Relaxed structures from a DFT study of the coincidence interface of tetragonal MoSi2(110) with Si-terminated 3C-SiC(111)

They can include metastable forms and reference structures, such as a clean host or a free molecule. Learned potentials proposed many of the starting structures, and made any amorphous part.

A slab (C36Mo15Si66), relaxed in r2SCAN with the first 18 atoms held:
117
Lattice="9.0347 0 0 4.4959 7.8367 0 0 0 29.8513" pbc="T T F"
Si 1.5 2.609 23.222
Si 4.512 2.609 23.222
Si 7.524 2.609 23.222
Si 2.999 5.221 23.222
Si 6.011 5.221 23.222
Si 9.022 5.221 23.222
Si 4.498 7.834 23.222
Si 7.509 7.834 23.222
Si 10.521 7.834 23.222
C 3.009 1.738 23.851
C 6.02 1.738 23.851
C 9.032 1.738 23.851
C 4.507 4.351 23.851
C 7.519 4.351 23.851
C 10.53 4.351 23.851
C 6.006 6.963 23.851
C 9.017 6.963 23.851
C 12.029 6.963 23.851
Mo 0.675 0.387 6.626
Mo 5.202 0.387 6.636
Si 2.974 1.719 6.55
Si 7.489 1.715 6.559
Si 5.163 2.986 6.557
Si 9.681 2.989 6.571
Mo 2.928 4.314 6.636
Mo 7.456 4.314 6.625
Si 5.218 5.636 6.559
Si 9.738 5.636 6.58
Si 7.413 6.904 6.571
Si 11.93 6.906 6.591
Si 1.78 1.027 8.751
Si 6.32 1.031 8.8
Mo 8.575 2.345 8.814
Mo 4.067 2.351 8.81
Si 6.35 3.674 8.767
Si 10.847 3.667 8.827
Si 4.043 4.963 8.8
Si 8.564 4.956 8.798
Mo 6.305 6.265 8.814
Mo 10.825 6.266 8.834
Si 8.582 7.578 8.827
Si 13.088 7.576 8.83
Si 2.862 1.653 10.941
Mo 0.661 0.379 11.004
Si 5.258 3.041 10.967
Mo 7.461 4.317 11.021
Mo 5.146 0.428 11.05
Si 7.442 1.669 11.147
Si 9.722 2.956 11.121
Mo 2.935 4.244 11.05
Si 5.155 5.619 11.147
Si 9.716 5.623 11.092
Si 11.929 6.905 11.143
Si 7.405 6.956 11.121
Si 4.234 2.448 13.016
Si 6.428 3.719 13.24
Si 13.082 7.573 13.242
Mo 8.562 2.388 13.262
Si 10.789 3.704 13.3
Si 8.603 4.979 13.305
Mo 6.335 6.232 13.262
Mo 10.796 6.249 13.315
Si 8.585 7.509 13.3
Si 4.497 2.601 15.534
Si 11.956 5.302 15.519
Si 10.552 7.726 15.519
Si 0.01 0.001 15.632
Si 7.543 2.652 15.582
Si 10.541 2.675 15.608
Si 6.058 5.217 15.582
Si 7.57 7.806 15.608
Si 9.058 5.242 15.705
C 6.018 1.711 16.113
C 4.482 4.363 16.113
C 3.004 1.736 16.177
C 9.055 1.754 16.236
C 6.031 6.976 16.236
C 7.529 4.356 16.31
C 10.545 4.365 16.332
C 9.037 6.968 16.332
C 12.071 6.987 16.317
Si 3.015 1.742 18.115
Si 6.02 1.732 18.074
Si 9.042 1.752 18.149
Si 4.502 4.354 18.074
Si 6.023 6.965 18.149
Si 7.523 4.353 18.171
Si 10.538 4.357 18.186
Si 9.027 6.967 18.186
Si 12.047 6.973 18.165
C 6.002 3.472 18.731
C 1.516 0.874 18.765
C 4.522 0.882 18.761
C 7.528 0.887 18.76
C 3.019 3.478 18.761
C 9.03 3.483 18.801
C 4.519 6.082 18.76
C 7.518 6.094 18.801
C 10.541 6.101 18.806
Si 1.512 0.872 20.672
Si 4.523 0.878 20.666
Si 7.528 0.879 20.666
Si 3.016 3.48 20.666
Si 6.011 3.477 20.652
Si 9.03 3.481 20.688
Si 4.512 6.086 20.666
Si 7.517 6.094 20.688
Si 10.535 6.098 20.689
C 3.019 0.002 21.291
C 6.028 0.005 21.291
C 1.508 2.611 21.291
C 4.516 2.611 21.292
C 7.519 2.615 21.29
C 3.008 5.22 21.291
C 6.013 5.215 21.29
C 9.027 5.224 21.3
C 4.499 7.834 21.276

A slab (C36Mo17Si70), relaxed in r2SCAN with the first 18 atoms held:
123
Lattice="9.0347 0 0 4.4959 7.8367 0 0 0 29.8513" pbc="T T F"
Si 0 0 23.222
Si 3.012 0 23.222
Si 6.023 0 23.222
Si 1.499 2.612 23.222
Si 4.51 2.612 23.222
Si 7.522 2.612 23.222
Si 2.997 5.224 23.222
Si 6.009 5.224 23.222
Si 9.02 5.224 23.222
C 3.007 1.741 23.851
C 6.018 1.741 23.851
C 9.03 1.741 23.851
C 4.505 4.354 23.851
C 7.517 4.354 23.851
C 10.529 4.354 23.851
C 6.004 6.966 23.851
C 9.016 6.966 23.851
C 12.027 6.966 23.851
Si 2.757 2.026 5.223
Si 7.272 2.027 5.248
Si 4.944 3.297 5.224
Si 9.459 3.299 5.241
Si 9.514 5.946 5.202
Si 5.004 5.95 5.227
Si 7.201 7.217 5.219
Si 11.716 7.216 5.202
Mo 0.472 0.709 5.277
Mo 4.989 0.709 5.283
Mo 2.715 4.617 5.279
Mo 7.228 4.621 5.278
Si 8.405 0.071 7.439
Si 6.121 3.972 7.44
Si 3.828 5.263 7.447
Mo 10.613 6.579 7.433
Si 3.866 0.063 7.462
Si 6.095 1.35 7.477
Si 1.598 1.359 7.453
Mo 3.846 2.661 7.47
Mo 8.364 2.675 7.492
Si 10.628 3.963 7.46
Si 8.349 5.265 7.454
Mo 6.117 6.577 7.468
Mo 0.455 0.7 9.643
Mo 2.742 4.639 9.649
Si 11.726 7.224 9.604
Mo 4.997 0.712 9.67
Si 4.93 3.288 9.729
Mo 7.245 4.595 9.724
Si 5.028 5.937 9.659
Si 9.514 5.945 9.717
Si 7.228 2.005 9.784
Si 7.233 7.294 9.838
Si 9.529 3.256 9.893
Si 2.709 2.023 9.959
Si 8.295 0.025 11.675
Si 8.638 5.062 11.79
Si 3.893 5.357 11.766
Si 6.059 3.904 11.867
Mo 6.16 6.513 11.942
Mo 10.651 6.601 11.889
Si 5.862 1.269 12.073
Mo 8.202 2.564 12.118
Mo 3.83 2.824 12.099
Si 2.997 0.625 12.84
Si 10.493 2.689 13.2
Si 0.598 0.509 13.437
Si 11.48 4.815 13.451
Si 7.255 4.7 13.724
Mo 8.913 6.654 13.784
Si 4.481 2.647 15.361
Si 10.524 7.836 15.493
Si 0.036 0.033 15.639
Si 3.019 0.018 15.588
Si 10.529 2.639 15.612
Si 7.543 2.67 15.57
Si 2.991 5.209 15.652
Si 6.055 5.183 15.686
Si 9.005 5.186 15.78
C 6.006 1.767 16.066
C 3.024 1.764 16.177
C 4.512 4.336 16.212
C 6.028 6.955 16.236
C 9.028 6.981 16.234
C 12.034 6.983 16.175
C 9.023 1.776 16.256
C 10.528 4.349 16.336
C 7.533 4.327 16.417
Si 3.02 1.753 18.093
Si 6.018 1.752 18.056
Si 4.511 4.342 18.121
Si 6.019 6.965 18.14
Si 9.023 6.968 18.147
Si 12.031 6.976 18.107
Si 9.031 1.762 18.15
Si 10.53 4.349 18.199
Si 7.53 4.339 18.251
C 1.514 0.878 18.744
C 4.524 0.879 18.723
C 7.517 0.88 18.73
C 4.502 6.094 18.742
C 3.014 3.476 18.772
C 6.003 3.466 18.777
C 9.039 3.475 18.84
C 7.522 6.104 18.793
C 10.533 6.107 18.767
Si 1.51 0.874 20.66
Si 4.521 0.876 20.653
Si 7.523 0.874 20.653
Si 3.01 3.479 20.675
Si 6.008 3.473 20.678
Si 9.034 3.478 20.714
Si 4.502 6.096 20.657
Si 7.517 6.103 20.69
Si 10.531 6.103 20.676
C 3.017 0.008 21.282
C 6.024 0.006 21.28
C 9.034 0.003 21.268
C 1.509 2.606 21.3
C 4.51 2.606 21.292
C 7.518 2.607 21.295
C 3.001 5.224 21.282
C 6.008 5.222 21.281
C 9.026 5.229 21.298

A slab (C36Mo19Si74), relaxed in r2SCAN with the first 18 atoms held:
129
Lattice="9.0347 0 0 4.4959 7.8367 0 0 0 29.8513" pbc="T T F"
Si 0 0 23.222
Si 3.012 0 23.222
Si 6.023 0 23.222
Si 1.499 2.612 23.222
Si 4.51 2.612 23.222
Si 7.522 2.612 23.222
Si 2.997 5.224 23.222
Si 6.009 5.224 23.222
Si 9.02 5.224 23.222
C 3.007 1.741 23.851
C 6.018 1.741 23.851
C 9.03 1.741 23.851
C 4.505 4.354 23.851
C 7.517 4.354 23.851
C 10.529 4.354 23.851
C 6.004 6.966 23.851
C 9.016 6.966 23.851
C 12.027 6.966 23.851
Si 3.816 1.374 4.435
Si 8.335 1.375 4.433
Si 6.007 2.646 4.43
Si 10.523 2.644 4.425
Si 6.063 5.294 4.417
Si 10.582 5.296 4.423
Si 8.259 6.565 4.427
Si 12.776 6.563 4.431
Mo 1.531 0.05 4.519
Mo 6.05 0.055 4.517
Mo 3.775 3.967 4.512
Mo 8.293 3.969 4.515
Si 2.642 0.698 6.675
Si 7.16 0.695 6.67
Mo 4.91 2.011 6.709
Mo 9.429 2.013 6.705
Si 2.662 3.322 6.661
Si 7.184 3.325 6.667
Si 4.886 4.614 6.654
Si 9.41 4.612 6.659
Mo 7.163 5.926 6.697
Mo 11.677 5.928 6.702
Si 4.915 7.245 6.672
Si 9.434 7.248 6.662
Si 8.323 1.362 8.942
Si 6.029 2.652 8.948
Mo 3.769 3.967 8.946
Si 6.037 5.28 8.913
Si 10.555 5.276 8.947
Si 8.283 6.575 8.908
Mo 1.529 0.063 8.952
Mo 6.055 0.055 8.959
Si 3.791 1.359 8.981
Si 10.549 2.652 8.973
Mo 8.308 3.957 8.969
Si 12.798 6.58 8.952
Si 7.188 3.215 11.149
Si 4.868 4.728 11.092
Mo 7.121 5.954 11.083
Si 7.251 0.705 11.201
Mo 4.958 1.982 11.189
Si 2.677 3.268 11.18
Si 9.424 4.721 11.236
Mo 11.63 5.998 11.153
Si 4.885 7.229 11.246
Si 9.323 7.221 11.157
Si 2.683 0.62 11.305
Mo 9.478 1.975 11.253
Si 10.477 7.831 13.046
Mo 6.07 4.157 13.109
Si 3.975 2.89 13.322
Si 8.286 3.02 13.311
Si 3.899 5.52 13.284
Si 8.192 5.579 13.347
Mo 10.652 4.014 13.36
Si 1.738 1.623 13.465
Mo 6.036 7.094 13.637
Si 0.018 0.002 15.542
Si 6.036 0.022 15.517
Si 6.019 5.102 15.542
Si 3.006 0.016 15.59
Si 4.48 2.624 15.621
Si 7.564 2.625 15.595
Si 3.009 5.223 15.605
Si 9.032 5.257 15.633
Si 10.529 2.636 15.695
C 6.029 1.757 16.168
C 6.012 6.904 16.16
C 9.037 7.009 16.206
C 12.024 6.987 16.185
C 3 1.734 16.293
C 9.035 1.72 16.27
C 4.487 4.348 16.286
C 7.56 4.348 16.272
C 10.529 4.387 16.298
Si 6.027 1.75 18.111
Si 6.008 6.952 18.106
Si 9.029 6.988 18.126
Si 12.027 6.981 18.111
Si 3.008 1.74 18.167
Si 9.032 1.734 18.153
Si 4.501 4.357 18.155
Si 7.535 4.356 18.151
Si 10.532 4.366 18.19
C 4.499 6.106 18.748
C 7.522 6.106 18.745
C 1.504 0.851 18.76
C 4.528 0.882 18.766
C 7.521 0.874 18.761
C 3.002 3.483 18.792
C 6.02 3.486 18.759
C 9.033 3.477 18.788
C 10.529 6.114 18.769
Si 1.505 0.863 20.672
Si 4.523 0.876 20.672
Si 7.525 0.873 20.67
Si 3.005 3.485 20.687
Si 6.018 3.485 20.668
Si 9.029 3.482 20.685
Si 4.503 6.103 20.664
Si 7.516 6.103 20.663
Si 10.528 6.105 20.676
C 3.017 0.003 21.283
C 6.025 0.005 21.292
C 9.032 0.002 21.286
C 1.5 2.606 21.29
C 4.515 2.615 21.29
C 7.521 2.613 21.289
C 6.011 5.229 21.275
C 9.022 5.229 21.282
C 12.034 5.23 21.285

A slab (C36Mo21Si78), relaxed in r2SCAN with the first 18 atoms held:
135
Lattice="9.0347 0 0 4.4959 7.8367 0 0 0 29.8513" pbc="T T F"
Si 1.5 2.61 23.222
Si 4.512 2.61 23.222
Si 7.523 2.61 23.222
Si 2.999 5.222 23.222
Si 6.01 5.222 23.222
Si 9.022 5.222 23.222
Si 4.497 7.834 23.222
Si 7.509 7.834 23.222
Si 10.52 7.834 23.222
C 3.008 1.739 23.851
C 6.02 1.739 23.851
C 9.031 1.739 23.851
C 4.507 4.351 23.851
C 7.518 4.351 23.851
C 10.53 4.351 23.851
C 6.005 6.964 23.851
C 9.017 6.964 23.851
C 12.029 6.964 23.851
Si 1.497 1.871 3.08
Si 6.015 1.871 3.078
Si 3.689 3.141 3.074
Si 8.207 3.142 3.072
Si 3.745 5.791 3.075
Si 8.264 5.79 3.074
Si 5.937 7.06 3.071
Si 10.457 7.06 3.071
Mo 3.73 0.547 3.161
Mo 8.247 0.549 3.16
Mo 5.976 4.465 3.158
Mo 10.494 4.465 3.158
Si 4.839 1.188 5.314
Si 9.357 1.193 5.316
Si 4.862 3.823 5.307
Si 9.384 3.82 5.312
Si 7.086 5.109 5.303
Si 11.608 5.11 5.309
Mo 4.842 6.425 5.35
Si 7.114 7.741 5.304
Si 11.63 7.74 5.309
Mo 2.595 2.508 5.355
Mo 7.11 2.507 5.353
Mo 9.363 6.425 5.351
Mo 3.721 0.552 7.61
Mo 8.241 0.555 7.592
Si 1.482 1.853 7.594
Si 5.986 1.861 7.575
Si 3.72 3.155 7.598
Si 8.222 3.156 7.613
Mo 5.979 4.473 7.595
Mo 10.506 4.455 7.601
Si 3.723 5.789 7.607
Si 8.234 5.777 7.555
Si 5.968 7.077 7.587
Si 10.48 7.068 7.615
Si 4.864 1.144 9.824
Si 9.321 1.175 9.821
Mo 7.117 2.546 9.836
Si 9.416 3.835 9.817
Si 7.141 5.148 9.815
Mo 4.801 6.439 9.806
Mo 9.369 6.432 9.804
Mo 2.633 2.462 9.9
Si 4.912 3.901 9.876
Si 11.648 5.098 9.863
Si 7.077 7.678 9.941
Si 11.596 7.772 9.878
Si 1.296 1.752 11.947
Si 4.318 2.63 11.891
Si 8.312 3.373 11.935
Si 10.462 6.836 11.972
Mo 8.028 0.691 12.102
Mo 10.698 4.344 12.069
Si 3.745 5.931 12.073
Mo 6.259 4.991 12.162
Mo 3.367 0.194 12.423
Si 8.643 5.552 13.136
Si 5.441 7.389 13.102
Si 5.628 0.704 13.422
Si 6.68 2.756 13.489
Si 2.629 2.528 13.677
Mo 4.405 4.239 13.832
Si 3.059 0.018 15.477
Si 4.544 7.832 15.49
Si 6.016 0.05 15.641
Si 6.05 5.234 15.589
Si 9.005 5.239 15.555
Si 11.994 5.246 15.567
Si 1.536 2.592 15.68
Si 4.503 2.578 15.735
Si 7.49 2.625 15.67
C 9.027 1.726 16.187
C 4.503 4.375 16.203
C 10.511 4.363 16.215
C 6.044 6.976 16.174
C 9.023 6.972 16.221
C 12.048 6.994 16.151
C 3.024 1.692 16.338
C 7.525 4.369 16.259
C 6.017 1.75 16.364
Si 9.032 1.732 18.123
Si 4.506 4.358 18.14
Si 7.522 4.365 18.15
Si 10.527 4.361 18.121
Si 6.025 6.971 18.104
Si 9.02 6.972 18.129
Si 12.04 6.976 18.098
Si 3.021 1.715 18.193
Si 6.018 1.743 18.214
C 4.51 6.102 18.725
C 10.537 6.102 18.739
C 1.497 0.861 18.768
C 4.523 0.856 18.818
C 7.539 0.864 18.772
C 3.003 3.483 18.752
C 6.012 3.499 18.781
C 9.029 3.478 18.751
C 7.518 6.104 18.763
Si 1.502 0.866 20.675
Si 4.52 0.863 20.701
Si 7.536 0.866 20.678
Si 3.006 3.486 20.669
Si 6.015 3.492 20.684
Si 9.03 3.481 20.664
Si 4.506 6.098 20.657
Si 7.517 6.1 20.671
Si 10.533 6.097 20.658
C 1.501 2.61 21.279
C 4.511 2.613 21.29
C 7.525 2.612 21.282
C 3.004 5.226 21.274
C 6.011 5.231 21.284
C 9.027 5.224 21.273
C 4.499 7.831 21.288
C 7.505 7.835 21.296
C 10.528 7.831 21.294

A slab (C36Mo16Si68), relaxed in r2SCAN with the first 18 atoms held:
120
Lattice="9.0347 0 0 4.4959 7.8367 0 0 0 29.8513" pbc="T T F"
Si 3.009 0.004 23.222
Si 6.021 0.004 23.222
Si 9.032 0.004 23.222
Si 4.508 2.616 23.222
Si 7.519 2.616 23.222
Si 10.531 2.616 23.222
Si 6.006 5.229 23.222
Si 9.018 5.229 23.222
Si 12.03 5.229 23.222
C 3.004 1.746 23.851
C 6.016 1.746 23.851
C 9.027 1.746 23.851
C 4.503 4.358 23.851
C 7.515 4.358 23.851
C 10.526 4.358 23.851
C 6.002 6.97 23.851
C 9.013 6.97 23.851
C 12.025 6.97 23.851
Mo 5.603 0.632 6.45
Si 3.37 1.957 6.37
Si 7.888 1.96 6.395
Si 5.566 3.229 6.371
Si 10.08 3.227 6.394
Mo 3.331 4.554 6.45
Si 5.62 5.876 6.395
Si 10.136 5.876 6.388
Si 7.811 7.146 6.394
Si 12.327 7.145 6.385
Mo 1.08 0.631 6.458
Mo 7.854 4.555 6.461
Si 2.191 1.275 8.616
Si 6.717 1.279 8.619
Mo 4.468 2.593 8.618
Si 6.744 3.912 8.62
Si 11.251 3.907 8.618
Si 4.447 5.199 8.619
Si 8.966 5.198 8.637
Mo 11.231 6.511 8.635
Si 8.983 7.823 8.618
Si 13.498 7.823 8.627
Mo 8.986 2.592 8.651
Mo 6.715 6.513 8.651
Mo 5.603 0.629 10.847
Mo 3.329 4.556 10.847
Mo 1.068 0.624 10.896
Si 3.324 1.931 10.851
Si 7.868 1.944 10.917
Si 10.103 3.245 10.934
Si 5.61 3.255 10.863
Mo 7.863 4.56 10.902
Si 5.597 5.866 10.917
Si 7.837 7.156 10.934
Si 12.355 7.161 10.945
Si 10.117 5.865 10.956
Mo 4.471 2.595 12.946
Si 2.213 1.287 13.121
Si 6.715 1.291 13.103
Si 4.457 5.191 13.103
Mo 11.236 6.513 13.11
Si 4.489 0.019 13.152
Mo 8.991 2.594 13.152
Si 2.246 3.893 13.152
Si 6.702 3.887 13.163
Mo 6.719 6.517 13.152
Si 8.989 5.212 13.317
Si 13.492 7.82 13.333
Si 4.509 2.617 15.467
Si 7.597 2.642 15.586
Si 10.457 2.614 15.567
Si 6.067 5.283 15.586
Si 12.005 5.26 15.553
Si 7.466 7.778 15.567
Si 10.531 7.804 15.553
Si 0.014 0.013 15.712
Si 9.019 5.23 15.654
C 2.985 1.734 16.15
C 6.041 1.747 16.156
C 4.516 4.379 16.156
C 10.534 4.353 16.249
C 9.013 6.979 16.249
C 9.029 1.738 16.349
C 7.525 4.364 16.291
C 5.996 6.976 16.349
C 12.028 6.972 16.286
Si 3 1.743 18.08
Si 6.03 1.748 18.083
Si 4.512 4.369 18.083
Si 10.535 4.356 18.135
Si 9.016 6.978 18.135
Si 9.033 1.749 18.202
Si 7.521 4.362 18.158
Si 6.007 6.974 18.202
Si 12.028 6.972 18.173
C 4.516 0.888 18.738
C 3.013 3.484 18.738
C 6.008 3.485 18.748
C 1.516 0.884 18.805
C 7.516 0.879 18.793
C 9.031 3.497 18.8
C 4.498 6.091 18.793
C 7.522 6.102 18.8
C 10.519 6.098 18.78
Si 4.516 0.884 20.649
Si 3.009 3.486 20.649
Si 1.512 0.881 20.687
Si 7.521 0.878 20.68
Si 6.009 3.486 20.654
Si 9.029 3.493 20.684
Si 4.499 6.095 20.68
Si 7.518 6.102 20.684
Si 10.523 6.1 20.675
C 3.019 0.008 21.296
C 6.016 0.006 21.291
C 9.034 0.005 21.296
C 1.505 2.623 21.296
C 4.51 2.618 21.286
C 7.518 2.621 21.293
C 6.01 5.225 21.293
C 9.022 5.231 21.306
C 12.029 5.224 21.291

A slab (C36Mo16Si68), relaxed in r2SCAN with the first 18 atoms held:
120
Lattice="9.0347 0 0 4.4959 7.8367 0 0 0 29.8513" pbc="T T F"
Si 1.5 2.61 23.222
Si 4.511 2.61 23.222
Si 7.523 2.61 23.222
Si 2.998 5.222 23.222
Si 6.01 5.222 23.222
Si 9.022 5.222 23.222
Si 4.497 7.835 23.222
Si 7.509 7.835 23.222
Si 10.52 7.835 23.222
C 3.008 1.739 23.851
C 6.02 1.739 23.851
C 9.031 1.739 23.851
C 4.507 4.352 23.851
C 7.518 4.352 23.851
C 10.53 4.352 23.851
C 6.005 6.964 23.851
C 9.017 6.964 23.851
C 12.028 6.964 23.851
Si 3.44 1.646 6.395
Si 7.96 1.649 6.424
Si 5.636 2.92 6.397
Si 10.149 2.916 6.424
Si 5.688 5.561 6.422
Si 10.203 5.564 6.41
Si 7.878 6.833 6.415
Si 12.396 6.832 6.405
Mo 1.151 0.32 6.489
Mo 5.674 0.322 6.477
Mo 3.399 4.241 6.484
Mo 7.923 4.242 6.496
Si 2.259 0.965 8.639
Si 6.79 0.97 8.641
Si 4.51 4.884 8.646
Si 4.534 7.511 8.646
Si 9.053 7.513 8.632
Mo 4.539 2.281 8.652
Mo 9.054 2.283 8.692
Si 2.283 3.596 8.65
Si 6.814 3.601 8.651
Si 9.033 4.884 8.663
Mo 6.784 6.197 8.687
Mo 11.298 6.202 8.663
Mo 1.138 0.319 10.928
Mo 5.679 0.325 10.873
Si 3.395 1.626 10.87
Si 7.946 1.635 10.948
Si 5.677 2.946 10.896
Mo 3.385 4.24 10.886
Si 5.663 5.556 10.936
Si 7.912 6.848 10.927
Si 12.423 6.848 10.945
Si 10.163 2.919 10.999
Mo 7.936 4.238 10.97
Si 10.187 5.55 10.97
Mo 4.536 2.304 12.974
Si 2.327 0.958 13.123
Si 6.742 0.968 13.111
Si 4.529 4.891 13.111
Mo 6.776 6.215 13.147
Mo 11.315 6.204 13.111
Si 9.053 7.538 13.114
Si 2.321 3.585 13.229
Si 6.755 3.592 13.231
Mo 9.074 2.236 13.304
Si 9.054 4.929 13.336
Si 4.537 7.455 13.26
Si 4.517 2.584 15.477
Si 12.013 5.245 15.547
Si 10.55 7.796 15.546
Si 10.522 2.635 15.615
Si 7.552 2.664 15.628
Si 6.074 5.272 15.572
Si 7.46 7.758 15.559
Si 0.02 0.019 15.675
Si 9.032 5.183 15.656
C 4.525 4.356 16.149
C 3 1.708 16.173
C 6.046 1.726 16.181
C 9.023 6.957 16.203
C 9.035 1.761 16.291
C 7.525 4.368 16.321
C 10.553 4.354 16.291
C 5.986 6.975 16.331
C 12.046 6.974 16.268
Si 3.01 1.731 18.096
Si 6.036 1.738 18.1
Si 4.519 4.355 18.079
Si 9.025 6.967 18.121
Si 9.039 1.753 18.189
Si 7.524 4.357 18.175
Si 10.546 4.351 18.157
Si 6.004 6.97 18.187
Si 12.042 6.968 18.159
C 4.524 0.872 18.738
C 3.024 3.472 18.746
C 1.514 0.88 18.793
C 7.531 0.875 18.784
C 6.012 3.476 18.755
C 9.037 3.491 18.803
C 4.503 6.081 18.783
C 7.525 6.103 18.789
C 10.529 6.098 18.773
Si 1.513 0.875 20.684
Si 4.522 0.873 20.653
Si 7.53 0.872 20.679
Si 3.017 3.477 20.656
Si 6.013 3.479 20.66
Si 9.034 3.485 20.69
Si 4.504 6.086 20.675
Si 7.522 6.098 20.68
Si 10.529 6.096 20.672
C 3.021 0.003 21.292
C 6.024 0 21.288
C 1.51 2.616 21.296
C 4.516 2.607 21.288
C 7.523 2.614 21.293
C 2.999 5.217 21.288
C 6.015 5.219 21.289
C 9.027 5.227 21.299
C 4.501 7.833 21.292

A slab (C36Mo20Si76), relaxed in r2SCAN with the first 18 atoms held:
132
Lattice="9.0347 0 0 4.4959 7.8367 0 0 0 29.8513" pbc="T T F"
Si 1.501 2.609 23.222
Si 4.512 2.609 23.222
Si 7.524 2.609 23.222
Si 2.999 5.221 23.222
Si 6.011 5.221 23.222
Si 9.022 5.221 23.222
Si 4.498 7.833 23.222
Si 7.509 7.833 23.222
Si 10.521 7.833 23.222
C 3.009 1.738 23.851
C 6.02 1.738 23.851
C 9.032 1.738 23.851
C 4.507 4.35 23.851
C 7.519 4.35 23.851
C 10.53 4.35 23.851
C 6.006 6.963 23.851
C 9.018 6.963 23.851
C 12.029 6.963 23.851
Si 2.249 1.298 4.126
Si 6.765 1.298 4.121
Si 4.443 2.569 4.127
Si 8.96 2.569 4.121
Si 4.496 5.215 4.121
Si 9.012 5.215 4.126
Si 6.691 6.487 4.121
Si 11.206 6.486 4.125
Mo 6.727 3.892 4.192
Mo 11.245 3.892 4.193
Mo 8.975 7.81 4.193
Mo 13.493 7.811 4.191
Si 1.076 0.619 6.352
Si 5.59 0.618 6.356
Mo 3.346 1.934 6.387
Mo 7.862 1.932 6.38
Si 5.617 3.249 6.361
Si 10.134 3.249 6.358
Si 3.322 4.535 6.356
Si 7.837 4.535 6.359
Mo 5.593 5.851 6.38
Mo 10.109 5.85 6.386
Si 7.865 7.167 6.358
Si 12.38 7.166 6.352
Si 2.232 1.289 8.642
Si 6.737 1.284 8.637
Si 8.984 2.585 8.639
Mo 6.726 3.891 8.619
Mo 11.244 3.893 8.63
Si 4.47 5.198 8.637
Si 8.984 5.199 8.647
Si 6.716 6.5 8.639
Si 11.224 6.496 8.638
Mo 8.976 7.809 8.63
Mo 13.493 7.81 8.608
Si 4.468 2.583 8.658
Mo 7.858 1.938 10.848
Mo 5.595 5.845 10.848
Si 1.1 0.632 10.865
Si 5.594 0.622 10.933
Mo 3.356 1.939 10.903
Si 10.131 3.248 10.916
Si 3.327 4.536 10.933
Si 7.845 4.539 10.943
Mo 10.094 5.842 10.896
Si 7.863 7.165 10.916
Si 12.354 7.151 10.853
Si 5.615 3.248 10.954
Mo 13.497 7.813 12.949
Si 6.776 1.274 13.15
Si 8.985 2.571 13.102
Mo 6.73 3.894 13.111
Si 4.481 5.237 13.15
Si 6.705 6.507 13.102
Si 11.241 6.506 13.12
Si 2.196 1.268 13.166
Mo 11.248 3.899 13.156
Mo 8.983 7.81 13.156
Si 4.484 2.592 13.316
Si 8.987 5.201 13.326
Si 0.007 0 15.468
Si 3.096 0.024 15.587
Si 7.501 2.646 15.552
Si 1.565 2.667 15.587
Si 2.964 5.159 15.568
Si 6.032 5.183 15.552
Si 10.45 7.834 15.568
Si 4.517 2.612 15.653
Si 9.045 5.234 15.715
C 12.013 6.953 16.149
C 6.032 1.737 16.249
C 9.048 1.763 16.155
C 4.512 4.361 16.249
C 6.036 6.964 16.155
C 3.022 1.746 16.292
C 7.529 4.356 16.288
C 10.529 4.359 16.352
C 9.024 6.957 16.352
Si 6.032 1.739 18.135
Si 9.044 1.751 18.082
Si 4.514 4.36 18.135
Si 6.024 6.966 18.082
Si 12.028 6.962 18.08
Si 3.018 1.744 18.158
Si 7.527 4.355 18.174
Si 10.54 4.356 18.204
Si 9.027 6.968 18.204
C 1.505 0.867 18.747
C 7.545 0.866 18.737
C 4.51 6.107 18.737
C 4.528 0.88 18.801
C 3.02 3.484 18.801
C 6.017 3.481 18.779
C 9.03 3.472 18.795
C 7.509 6.098 18.795
C 10.545 6.103 18.807
Si 7.54 0.867 20.649
Si 4.507 6.102 20.649
Si 1.504 0.867 20.653
Si 4.524 0.875 20.685
Si 3.014 3.483 20.685
Si 6.018 3.481 20.675
Si 9.03 3.476 20.681
Si 7.512 6.096 20.681
Si 10.538 6.099 20.688
C 3.013 0.002 21.293
C 6.035 0.004 21.297
C 1.505 2.606 21.293
C 4.518 2.612 21.306
C 7.524 2.604 21.291
C 3.01 5.226 21.297
C 6.007 5.224 21.291
C 9.025 5.223 21.296
C 4.501 7.835 21.286
